Relaxed structures from a DFT study of the etch step *ReCl3 + *Cl → ReCl4(g) (the Re is an adatom, and takes Cl from the terrace) on Re(0001) with 1.0 Cl per nm² on its terrace

They can include metastable forms and reference structures, such as a clean host or a free molecule. Learned potentials proposed many of the starting structures, and made any amorphous part.

A slab (4 Cl and 65 Re atoms), relaxed in r2SCAN+rVV10 with the first 32 atoms held:
69
Lattice="11.006 0 0 -5.503 9.5315 0 0 0 22.5" pbc="T T F"
Re 0 1.589 6
Re 2.752 1.589 6
Re 5.503 1.589 6
Re 8.255 1.589 6
Re -1.376 3.971 6
Re 1.376 3.971 6
Re 4.127 3.971 6
Re 6.879 3.971 6
Re -2.752 6.354 6
Re 0 6.354 6
Re 2.752 6.354 6
Re 5.503 6.354 6
Re -4.127 8.737 6
Re -1.376 8.737 6
Re 1.376 8.737 6
Re 4.127 8.737 6
Re 1.376 0.794 8.226
Re 4.127 0.794 8.226
Re 6.879 0.794 8.226
Re 9.63 0.794 8.226
Re 0 3.177 8.226
Re 2.752 3.177 8.226
Re 5.503 3.177 8.226
Re 8.255 3.177 8.226
Re -1.376 5.56 8.226
Re 1.376 5.56 8.226
Re 4.127 5.56 8.226
Re 6.879 5.56 8.226
Re -2.752 7.943 8.226
Re 0 7.943 8.226
Re 2.752 7.943 8.226
Re 5.503 7.943 8.226
Re 0.003 1.583 10.499
Re 2.748 1.599 10.525
Re 5.505 1.588 10.503
Re 8.257 1.591 10.52
Re -1.382 3.968 10.516
Re 1.391 3.972 10.513
Re 4.114 3.967 10.517
Re -2.755 6.359 10.51
Re -0.005 6.361 10.472
Re 5.512 6.355 10.477
Re -4.124 8.741 10.508
Re -1.376 8.74 10.503
Re 1.385 8.732 10.512
Re 4.114 8.726 10.505
Re 6.886 3.969 10.562
Re 2.748 6.355 10.605
Re 1.373 0.792 12.6
Re 4.134 0.798 12.584
Re 6.868 0.766 12.58
Re 9.643 0.797 12.574
Re 5.491 3.145 12.609
Re -0.013 3.169 12.57
Re -1.387 5.565 12.594
Re -2.751 7.945 12.605
Re -0.024 7.935 12.58
Re 5.52 7.933 12.569
Re 8.307 3.136 12.66
Re 2.764 3.169 12.686
Re 1.254 5.551 12.748
Re 4.222 5.575 12.718
Re 6.897 5.595 12.653
Re 2.769 7.963 12.681
Cl 6.899 3.945 14.551
Re 2.711 5.567 14.657
Cl 2.818 3.225 15.12
Cl 2.801 7.898 15.111
Cl 2.361 5.574 16.991

A slab (4 Cl and 65 Re atoms), relaxed in r2SCAN+rVV10 with the first 32 atoms held:
69
Lattice="11.006 0 0 -5.503 9.5315 0 0 0 22.5" pbc="T T F"
Re 0 1.589 6
Re 2.752 1.589 6
Re 5.503 1.589 6
Re 8.255 1.589 6
Re -1.376 3.971 6
Re 1.376 3.971 6
Re 4.127 3.971 6
Re 6.879 3.971 6
Re -2.752 6.354 6
Re 0 6.354 6
Re 2.752 6.354 6
Re 5.503 6.354 6
Re -4.127 8.737 6
Re -1.376 8.737 6
Re 1.376 8.737 6
Re 4.127 8.737 6
Re 1.376 0.794 8.226
Re 4.127 0.794 8.226
Re 6.879 0.794 8.226
Re 9.63 0.794 8.226
Re 0 3.177 8.226
Re 2.752 3.177 8.226
Re 5.503 3.177 8.226
Re 8.255 3.177 8.226
Re -1.376 5.56 8.226
Re 1.376 5.56 8.226
Re 4.127 5.56 8.226
Re 6.879 5.56 8.226
Re -2.752 7.943 8.226
Re 0 7.943 8.226
Re 2.752 7.943 8.226
Re 5.503 7.943 8.226
Re -0.004 1.578 10.508
Re 2.745 1.603 10.539
Re 5.505 1.584 10.502
Re 8.257 1.593 10.515
Re -1.376 3.968 10.512
Re 1.394 3.96 10.52
Re 4.112 3.956 10.534
Re -2.758 6.359 10.516
Re -0.017 6.384 10.465
Re 5.516 6.359 10.464
Re -4.125 8.746 10.504
Re -1.377 8.743 10.52
Re 1.375 8.727 10.544
Re 4.126 8.729 10.496
Re 6.886 3.969 10.562
Re 2.761 6.359 10.576
Re 1.372 0.784 12.603
Re 4.149 0.789 12.591
Re 6.877 0.796 12.578
Re 9.621 0.778 12.583
Re 5.495 3.147 12.606
Re -0.019 3.158 12.575
Re 1.257 5.53 12.597
Re -1.393 5.564 12.583
Re 6.884 5.603 12.648
Re 5.497 7.939 12.573
Re -2.748 7.951 12.597
Re 8.312 3.142 12.666
Re 4.207 5.57 12.69
Re 0.008 7.933 12.684
Re 2.742 7.956 12.677
Re 2.771 3.17 12.764
Cl 6.901 3.956 14.55
Re 2.743 5.387 14.576
Cl 1.513 7.58 14.832
Cl 2.969 3.175 15.264
Cl 3.638 6.161 16.572

A slab (4 Cl and 65 Re atoms), relaxed in r2SCAN+rVV10 with the first 32 atoms held:
69
Lattice="11.006 0 0 -5.503 9.5315 0 0 0 22.5" pbc="T T F"
Re 0 1.589 6
Re 2.752 1.589 6
Re 5.503 1.589 6
Re 8.255 1.589 6
Re -1.376 3.971 6
Re 1.376 3.971 6
Re 4.127 3.971 6
Re 6.879 3.971 6
Re -2.752 6.354 6
Re 0 6.354 6
Re 2.752 6.354 6
Re 5.503 6.354 6
Re -4.127 8.737 6
Re -1.376 8.737 6
Re 1.376 8.737 6
Re 4.127 8.737 6
Re 1.376 0.794 8.226
Re 4.127 0.794 8.226
Re 6.879 0.794 8.226
Re 9.63 0.794 8.226
Re 0 3.177 8.226
Re 2.752 3.177 8.226
Re 5.503 3.177 8.226
Re 8.255 3.177 8.226
Re -1.376 5.56 8.226
Re 1.376 5.56 8.226
Re 4.127 5.56 8.226
Re 6.879 5.56 8.226
Re -2.752 7.943 8.226
Re 0 7.943 8.226
Re 2.752 7.943 8.226
Re 5.503 7.943 8.226
Re 2.748 1.602 10.541
Re 5.505 1.584 10.5
Re 8.256 1.589 10.512
Re -1.375 3.965 10.513
Re 1.389 3.955 10.532
Re 4.11 3.963 10.532
Re 6.881 3.969 10.519
Re -2.757 6.359 10.505
Re -0.017 6.386 10.46
Re 5.51 6.364 10.466
Re -4.125 8.747 10.503
Re -1.378 8.743 10.523
Re 1.37 8.722 10.54
Re 4.127 8.733 10.499
Re -0.009 1.579 10.56
Re 2.761 6.356 10.565
Re 9.575 0.749 12.63
Re 1.416 0.767 12.637
Re 4.145 0.783 12.596
Re 6.88 0.82 12.573
Re -0.018 3.209 12.636
Re 5.513 3.161 12.586
Re 8.233 3.184 12.605
Re -1.414 5.546 12.579
Re 1.25 5.528 12.598
Re 6.911 5.561 12.606
Re 5.504 7.913 12.572
Re -2.745 7.958 12.594
Re 4.233 5.565 12.7
Re 0.013 7.923 12.685
Re 2.736 7.951 12.652
Re 2.784 3.178 12.752
Cl -0.049 1.556 14.531
Re 2.753 5.434 14.573
Cl 1.503 7.624 14.816
Cl 3.004 3.216 15.245
Cl 3.557 6.193 16.61

A molecule (4 Cl and 1 Re atoms, net moment 1 μB), relaxed in r2SCAN+rVV10:
5
pbc="F F F"
Re 0.015 0.002 -0.004
Cl 1.832 -0.77 0.994
Cl 0.918 0.94 -1.793
Cl -1.117 1.086 1.565
Cl -1.647 -1.257 -0.762

A molecule (4 Cl and 1 Re atoms, net moment 3 μB), relaxed in r2SCAN+rVV10:
5
pbc="F F F"
Re 0 0 0
Cl -0.122 0.298 2.208
Cl 2.007 -0.283 -0.933
Cl -1.114 1.89 -0.408
Cl -0.771 -1.905 -0.868

A slab (4 Cl and 65 Re atoms), relaxed in r2SCAN+rVV10 with the first 32 atoms held:
69
Lattice="11.006 0 0 -5.503 9.5315 0 0 0 22.5" pbc="T T F"
Re 0 1.589 6
Re 2.752 1.589 6
Re 5.503 1.589 6
Re 8.255 1.589 6
Re -1.376 3.971 6
Re 1.376 3.971 6
Re 4.127 3.971 6
Re 6.879 3.971 6
Re -2.752 6.354 6
Re 0 6.354 6
Re 2.752 6.354 6
Re 5.503 6.354 6
Re -4.127 8.737 6
Re -1.376 8.737 6
Re 1.376 8.737 6
Re 4.127 8.737 6
Re 1.376 0.794 8.226
Re 4.127 0.794 8.226
Re 6.879 0.794 8.226
Re 9.63 0.794 8.226
Re 0 3.177 8.226
Re 2.752 3.177 8.226
Re 5.503 3.177 8.226
Re 8.255 3.177 8.226
Re -1.376 5.56 8.226
Re 1.376 5.56 8.226
Re 4.127 5.56 8.226
Re 6.879 5.56 8.226
Re -2.752 7.943 8.226
Re 0 7.943 8.226
Re 2.752 7.943 8.226
Re 5.503 7.943 8.226
Re -0.002 1.6 10.52
Re 2.747 1.581 10.482
Re 5.504 1.587 10.514
Re 8.253 1.588 10.525
Re -1.367 3.964 10.521
Re 4.12 3.996 10.535
Re 6.883 3.97 10.509
Re 2.767 6.337 10.54
Re -2.756 6.353 10.508
Re -0.006 6.352 10.485
Re 5.497 6.351 10.53
Re -4.131 8.733 10.508
Re -1.372 8.739 10.52
Re 1.376 8.74 10.514
Re 4.128 8.741 10.511
Re 1.365 3.966 10.552
Re 1.37 0.786 12.568
Re 4.128 0.79 12.593
Re 6.878 0.794 12.607
Re 9.63 0.795 12.598
Re 5.541 3.174 12.576
Re 8.255 3.177 12.598
Re -1.384 5.56 12.57
Re 6.887 5.557 12.595
Re -2.764 7.936 12.612
Re 5.503 7.949 12.595
Re -0.009 7.95 12.586
Re 2.766 7.978 12.58
Re 2.82 3.129 12.68
Re -0.027 3.161 12.701
Re 1.368 5.649 12.694
Re 4.166 5.581 12.725
Re 2.133 4.39 14.717
Cl 3.334 2.303 15.049
Cl 0.962 6.482 15.066
Cl 0.141 3.251 15.257
Cl 4.117 5.528 15.265

A slab (4 Cl and 65 Re atoms), relaxed in r2SCAN+rVV10 with the first 32 atoms held:
69
Lattice="11.006 0 0 -5.503 9.5315 0 0 0 22.5" pbc="T T F"
Re 0 1.589 6
Re 2.752 1.589 6
Re 5.503 1.589 6
Re 8.255 1.589 6
Re -1.376 3.971 6
Re 1.376 3.971 6
Re 4.127 3.971 6
Re 6.879 3.971 6
Re -2.752 6.354 6
Re 0 6.354 6
Re 2.752 6.354 6
Re 5.503 6.354 6
Re -4.127 8.737 6
Re -1.376 8.737 6
Re 1.376 8.737 6
Re 4.127 8.737 6
Re 1.376 0.794 8.226
Re 4.127 0.794 8.226
Re 6.879 0.794 8.226
Re 9.63 0.794 8.226
Re 0 3.177 8.226
Re 2.752 3.177 8.226
Re 5.503 3.177 8.226
Re 8.255 3.177 8.226
Re -1.376 5.56 8.226
Re 1.376 5.56 8.226
Re 4.127 5.56 8.226
Re 6.879 5.56 8.226
Re -2.752 7.943 8.226
Re 0 7.943 8.226
Re 2.752 7.943 8.226
Re 5.503 7.943 8.226
Re 0.003 1.587 10.518
Re 2.753 1.554 10.476
Re 5.499 1.597 10.53
Re 8.255 1.589 10.521
Re -1.381 3.97 10.507
Re 1.377 4.008 10.505
Re 4.141 3.971 10.544
Re 6.873 3.966 10.523
Re 5.499 6.347 10.502
Re -2.748 6.353 10.507
Re 0.005 6.354 10.532
Re -4.131 8.734 10.522
Re -1.371 8.732 10.516
Re 1.378 8.74 10.518
Re 4.123 8.743 10.515
Re 2.745 6.342 10.557
Re 1.361 0.808 12.636
Re 4.135 0.786 12.599
Re 6.879 0.793 12.596
Re 9.635 0.797 12.605
Re -0.03 3.179 12.571
Re 2.709 3.16 12.576
Re 8.262 3.173 12.595
Re -1.387 5.557 12.597
Re 6.882 5.568 12.577
Re -2.741 7.93 12.613
Re 0 7.944 12.598
Re 2.737 7.973 12.598
Re 5.53 7.973 12.57
Re 5.546 3.166 12.702
Re 1.337 5.552 12.719
Re 4.143 5.665 12.737
Re 3.401 4.216 14.689
Cl 2.648 1.812 14.802
Cl 4.272 6.418 15.117
Cl 5.497 3.308 15.243
Cl 1.299 5.122 15.268

A slab (4 Cl and 65 Re atoms), relaxed in r2SCAN+rVV10 with the first 32 atoms held:
69
Lattice="11.006 0 0 -5.503 9.5315 0 0 0 22.5" pbc="T T F"
Re 0 1.589 6
Re 2.752 1.589 6
Re 5.503 1.589 6
Re 8.255 1.589 6
Re -1.376 3.971 6
Re 1.376 3.971 6
Re 4.127 3.971 6
Re 6.879 3.971 6
Re -2.752 6.354 6
Re 0 6.354 6
Re 2.752 6.354 6
Re 5.503 6.354 6
Re -4.127 8.737 6
Re -1.376 8.737 6
Re 1.376 8.737 6
Re 4.127 8.737 6
Re 1.376 0.794 8.226
Re 4.127 0.794 8.226
Re 6.879 0.794 8.226
Re 9.63 0.794 8.226
Re 0 3.177 8.226
Re 2.752 3.177 8.226
Re 5.503 3.177 8.226
Re 8.255 3.177 8.226
Re -1.376 5.56 8.226
Re 1.376 5.56 8.226
Re 4.127 5.56 8.226
Re 6.879 5.56 8.226
Re -2.752 7.943 8.226
Re 0 7.943 8.226
Re 2.752 7.943 8.226
Re 5.503 7.943 8.226
Re -0.004 1.59 10.521
Re 2.755 1.585 10.509
Re 5.503 1.593 10.511
Re 8.253 1.592 10.513
Re -1.377 3.971 10.514
Re 1.379 3.961 10.481
Re 4.129 3.984 10.52
Re 6.88 3.971 10.523
Re 5.496 6.348 10.521
Re -2.755 6.353 10.508
Re 0.007 6.38 10.532
Re -4.123 8.736 10.507
Re -1.369 8.734 10.53
Re 1.362 8.72 10.542
Re 4.132 8.733 10.486
Re 2.764 6.351 10.551
Re 1.39 0.788 12.613
Re 4.127 0.8 12.595
Re 6.865 0.83 12.58
Re 9.642 0.804 12.581
Re 0 3.178 12.598
Re 2.758 3.168 12.567
Re 5.504 3.177 12.597
Re 8.255 3.177 12.606
Re -1.415 5.558 12.574
Re 6.877 5.559 12.599
Re -2.761 7.94 12.595
Re 5.51 7.943 12.569
Re 1.308 5.514 12.672
Re 4.153 5.542 12.7
Re -0.039 7.963 12.725
Re 2.761 8.033 12.702
Re 1.981 6.758 14.717
Cl 0.757 4.674 15.031
Cl 3.161 8.839 15.077
Cl 3.966 5.61 15.259
Cl 0.001 7.901 15.265
